Relaxed structures: P63/mmc Hf(10-11) on I-42d CuAlS2(101)

5 cells of Hf(10-11) on 3 of CuAlS2(101), with [4-51-3] along [1-3-1]; the film is strained by +2.1% and −0.5% in the plane and −0.6% along its normal. The learned potential PET-MAD placed the film on the substrate, for up to three pairs of terminations. DFT then relaxed up to 6 Å on each side of the interface, with the rest of the substrate held and the rest of the film rigid, and the same atoms of each slab alone.

The interface (Al24Cu24Hf50S48), relaxed in r2SCAN+rVV10:
146
Lattice="7.9158 5.8518 0 -7.9158 5.8518 0 0 0 43.2" pbc="T T F"
S 1.328 1.626 7.005
S -1.311 7.478 7.005
S 3.966 7.478 7.005
S -3.97 5.178 7.937
S 1.307 5.178 7.937
S 6.584 5.178 7.937
Al -3.052 3.203 8.163
Al 2.225 3.203 8.163
Al -0.414 9.055 8.163
Al 0.011 0.973 8.643
Al -2.628 6.825 8.643
Al 2.65 6.825 8.643
S -1.227 2.791 9.347
S -3.866 8.643 9.347
S 1.412 8.643 9.347
Cu -5.121 4.574 9.806
Cu 0.156 4.574 9.806
Cu 5.434 4.574 9.806
S -6.626 6.269 10.46
S -1.349 6.269 10.46
S 3.929 6.269 10.46
Cu -2.68 2.208 11.009
Cu 2.597 2.208 11.009
Cu -0.042 8.059 11.009
S -3.945 4.004 11.686
S 1.332 4.004 11.686
S -1.307 9.855 11.686
Al -2.639 5.755 12.234
Al 2.639 5.755 12.234
Al 0 11.607 12.234
S -1.285 1.663 12.823
S -3.923 7.515 12.823
S 1.354 7.515 12.823
Al 0 3.424 13.411
Al -2.639 9.276 13.411
Al 2.639 9.276 13.411
S -6.597 5.169 13.969
S -1.319 5.169 13.969
S 3.958 5.169 13.969
Cu -5.277 6.945 14.589
Cu 0 6.945 14.589
Cu 5.277 6.945 14.589
S 1.285 2.853 15.178
S -1.354 8.705 15.178
S 3.923 8.705 15.178
Cu -2.639 4.614 15.767
Cu 2.639 4.614 15.767
Cu 0 10.466 15.767
S -3.958 6.39 16.386
S 1.319 6.39 16.386
S 6.597 6.39 16.386
Al 0 2.283 16.944
Al -2.639 8.134 16.944
Al 2.639 8.134 16.944
S -1.285 4.043 17.533
S 3.993 4.043 17.533
S 1.354 9.895 17.533
Al -5.277 5.803 18.122
Al 0 5.803 18.122
Al 5.277 5.803 18.122
S 1.319 1.696 18.679
S -1.319 7.548 18.679
S 3.958 7.548 18.679
Cu -2.639 3.472 19.299
Cu 2.639 3.472 19.299
Cu 0 9.324 19.299
S -3.963 5.215 19.872
S 1.301 5.217 19.875
S 6.531 5.236 19.911
Cu 2.61 7.002 20.448
Cu -2.746 7.067 20.417
Cu 0.094 1.081 20.537
S -1.229 2.882 21.084
S 3.796 2.866 21.145
S 1.335 8.79 21.103
Al 5.048 4.671 21.534
Al -5.169 4.591 21.677
Al -0.006 4.718 21.651
S -1.231 6.556 22.048
S -6.407 6.342 22.275
S 3.865 6.423 22.272
Al -2.512 2.143 22.805
Al -0.08 8.348 22.798
Al -4.867 7.845 23.18
S -3.741 3.946 23.343
S -1.631 9.929 23.276
S 0.994 4.664 23.674
Cu -1.125 5.745 24.257
Cu 2.785 6.155 24.402
Cu -6.791 6.594 24.515
S -1.342 1.396 24.597
S -3.236 6.76 24.572
Cu -3.197 9.055 24.797
Cu 2.047 3.137 24.976
Cu 3.186 8.634 25.001
S 0.495 8.651 25.014
Hf -1.249 10.761 25.763
Hf -2.889 4.707 26.164
Hf 0.301 4.779 26.272
Hf -6.171 4.748 26.413
Hf -1.31 7.426 26.545
Hf 3.591 4.802 26.552
Hf 4.941 7.39 26.648
Hf -4.593 7.463 26.617
Hf 0.225 1.658 26.74
Hf 1.842 7.343 26.841
Hf -1.381 3.444 28.633
Hf -4.524 3.503 28.654
Hf 1.854 3.479 28.685
Hf -2.926 9.248 28.686
Hf 0.287 9.304 28.732
Hf 6.541 6.053 28.867
Hf -2.921 6.131 28.964
Hf 0.217 6.142 29.089
Hf -6.099 6.176 29.104
Hf 3.432 6.169 29.172
Hf 0.24 2.101 31.076
Hf -4.51 7.953 31.076
Hf -1.344 7.953 31.076
Hf 1.823 7.953 31.076
Hf 4.989 7.953 31.076
Hf -4.508 4.803 31.474
Hf -1.341 4.803 31.474
Hf 1.825 4.803 31.474
Hf 4.991 4.803 31.474
Hf 0.242 10.655 31.474
Hf -6.093 6.609 33.476
Hf -2.927 6.609 33.476
Hf 0.24 6.609 33.476
Hf 3.406 6.609 33.476
Hf 6.572 6.609 33.476
Hf -2.917 3.446 33.946
Hf 0.249 3.446 33.946
Hf 3.415 3.446 33.946
Hf -1.334 9.298 33.946
Hf 1.832 9.298 33.946
Hf -4.507 5.353 35.82
Hf -1.341 5.353 35.82
Hf 1.826 5.353 35.82
Hf 4.992 5.353 35.82
Hf 0.242 11.204 35.82
Hf -1.338 2.131 36.171
Hf 1.829 2.131 36.171
Hf -2.921 7.983 36.171
Hf 0.246 7.983 36.171
Hf 3.412 7.983 36.171

The strained slab of P63/mmc Hf(10-11) alone (Hf50), relaxed in r2SCAN+rVV10:
50
Lattice="7.9158 5.8518 0 -7.9158 5.8518 0 0 0 23.04" pbc="T T F"
Hf -6.088 4.646 6.599
Hf -2.922 4.646 6.599
Hf 0.245 4.646 6.599
Hf 3.411 4.646 6.599
Hf -1.339 10.498 6.599
Hf 0.245 1.425 6.989
Hf -4.504 7.277 6.989
Hf -1.338 7.277 6.989
Hf 1.829 7.277 6.989
Hf 4.995 7.277 6.989
Hf -1.339 3.322 8.887
Hf 1.828 3.322 8.887
Hf -2.922 9.174 8.887
Hf 0.245 9.174 8.887
Hf 3.411 9.174 8.887
Hf -6.087 6.017 9.293
Hf -2.921 6.017 9.293
Hf 0.246 6.017 9.293
Hf 3.412 6.017 9.293
Hf 6.578 6.017 9.293
Hf 0.245 1.913 11.319
Hf -4.505 7.765 11.319
Hf -1.339 7.765 11.319
Hf 1.828 7.765 11.319
Hf 4.994 7.765 11.319
Hf -4.503 4.615 11.717
Hf -1.336 4.615 11.717
Hf 1.83 4.615 11.717
Hf 4.996 4.615 11.717
Hf 0.247 10.467 11.717
Hf -6.088 6.421 13.719
Hf -2.922 6.421 13.719
Hf 0.245 6.421 13.719
Hf 3.411 6.421 13.719
Hf 6.577 6.421 13.719
Hf -2.912 3.258 14.19
Hf 0.254 3.258 14.19
Hf 3.42 3.258 14.19
Hf -1.329 9.11 14.19
Hf 1.837 9.11 14.19
Hf -4.502 5.164 16.063
Hf -1.336 5.164 16.063
Hf 1.831 5.164 16.063
Hf 4.997 5.164 16.063
Hf 0.247 11.016 16.063
Hf -1.333 1.943 16.414
Hf 1.834 1.943 16.414
Hf -2.916 7.794 16.414
Hf 0.251 7.794 16.414
Hf 3.417 7.794 16.414

The interface (Al24Cu24Hf50S48), relaxed in r2SCAN+rVV10:
146
Lattice="7.9158 5.8518 0 -7.9158 5.8518 0 0 0 43.2" pbc="T T F"
S -1.652 3.98 6.917
S 3.625 3.98 6.917
S 0.986 9.832 6.917
Cu -0.097 2.683 7.526
Cu -2.736 8.535 7.526
Cu 2.542 8.535 7.526
Cu -5.603 5.254 8.155
Cu -0.326 5.254 8.155
Cu 4.951 5.254 8.155
S 1.429 1.525 8.456
S -1.209 7.377 8.456
S 4.068 7.377 8.456
Al -2.554 3.387 8.859
Al 2.724 3.387 8.859
Al 0.085 9.239 8.859
S -3.888 5.112 9.573
S 1.389 5.112 9.573
S 6.666 5.112 9.573
Al -0.009 1.062 10.154
Al -2.648 6.914 10.154
Al 2.629 6.914 10.154
S -1.331 2.801 10.712
S -3.969 8.653 10.712
S 1.308 8.653 10.712
Cu -5.279 4.571 11.316
Cu -0.001 4.571 11.316
Cu 5.276 4.571 11.316
S -6.631 6.326 11.911
S -1.354 6.326 11.911
S 3.923 6.326 11.911
Cu -2.639 2.234 12.5
Cu 2.639 2.234 12.5
Cu 0 8.086 12.5
S -3.958 4.01 13.119
S 1.319 4.01 13.119
S -1.319 9.862 13.119
Al -2.639 5.755 13.677
Al 2.639 5.755 13.677
Al 0 11.607 13.677
S -1.285 1.663 14.266
S -3.923 7.515 14.266
S 1.354 7.515 14.266
Al 0 3.424 14.855
Al -2.639 9.276 14.855
Al 2.639 9.276 14.855
S -6.597 5.169 15.412
S -1.319 5.169 15.412
S 3.958 5.169 15.412
Cu -5.277 6.945 16.032
Cu 0 6.945 16.032
Cu 5.277 6.945 16.032
S 1.285 2.853 16.621
S -1.354 8.705 16.621
S 3.923 8.705 16.621
Cu -2.639 4.614 17.21
Cu 2.639 4.614 17.21
Cu 0 10.466 17.21
S -3.958 6.39 17.83
S 1.319 6.39 17.83
S 6.597 6.39 17.83
Al 0 2.283 18.387
Al -2.639 8.134 18.387
Al 2.639 8.134 18.387
S -1.285 4.043 18.976
S 3.993 4.043 18.976
S 1.354 9.895 18.976
Al -0.005 5.809 19.548
Al -5.264 5.805 19.591
Al 5.307 5.785 19.587
S -1.319 7.539 20.144
S 3.982 7.545 20.098
S 1.277 1.657 20.173
Cu -2.677 3.49 20.708
Cu 2.591 3.457 20.702
Cu -0.018 9.322 20.701
S 1.291 5.258 21.29
S 6.595 5.207 21.379
S -3.931 5.285 21.36
Cu 2.614 7.031 21.852
Cu -0.016 1.141 22.091
Cu -2.494 6.985 22.062
S -3.971 8.696 22.448
S -1.325 2.979 22.472
S 1.392 8.856 22.457
Al -0.029 4.717 23.049
Al 5.174 4.612 23.055
Al -5.186 4.686 23.14
S 4.057 6.498 23.534
S -6.534 6.386 23.885
S -1.093 6.531 23.886
Al -2.012 1.816 24.298
Al 2.887 2.329 24.404
Al 0.771 8.031 24.45
S 1.552 4.31 24.59
S -3.914 4.295 25.003
S -2.08 10.161 25.229
Hf 3.983 6.089 26.194
Hf -2.279 6.111 26.334
Hf -5.369 6.166 26.379
Hf 7.375 6.201 26.367
Hf 0.846 6.134 26.486
Hf 2.487 8.751 26.749
Hf 0.999 2.996 26.784
Hf -2.157 2.953 26.875
Hf -3.694 8.723 26.874
Hf -0.557 8.86 26.923
Hf 2.566 4.844 28.745
Hf -3.734 4.84 28.827
Hf -0.574 4.869 28.763
Hf 5.769 4.88 28.814
Hf 1.009 10.735 28.77
Hf 4.157 7.51 29.124
Hf -0.557 1.717 29.176
Hf -5.303 7.519 29.188
Hf -2.128 7.534 29.186
Hf 1.029 7.548 29.226
Hf -2.148 3.499 31.197
Hf 1.018 3.499 31.197
Hf 4.185 3.499 31.197
Hf -0.565 9.35 31.197
Hf 2.601 9.35 31.197
Hf -6.895 6.201 31.595
Hf -3.729 6.201 31.595
Hf -0.562 6.201 31.595
Hf 2.604 6.201 31.595
Hf 5.77 6.201 31.595
Hf -0.565 2.155 33.596
Hf 2.602 2.155 33.596
Hf -2.148 8.007 33.596
Hf 1.018 8.007 33.596
Hf 4.185 8.007 33.596
Hf -5.305 4.843 34.067
Hf -2.139 4.843 34.067
Hf 1.028 4.843 34.067
Hf 4.194 4.843 34.067
Hf -0.555 10.695 34.067
Hf 1.021 0.898 35.94
Hf -3.728 6.75 35.94
Hf -0.562 6.75 35.94
Hf 2.604 6.75 35.94
Hf 5.771 6.75 35.94
Hf -3.725 3.528 36.291
Hf -0.559 3.528 36.291
Hf 2.608 3.528 36.291
Hf -2.142 9.38 36.291
Hf 1.024 9.38 36.291
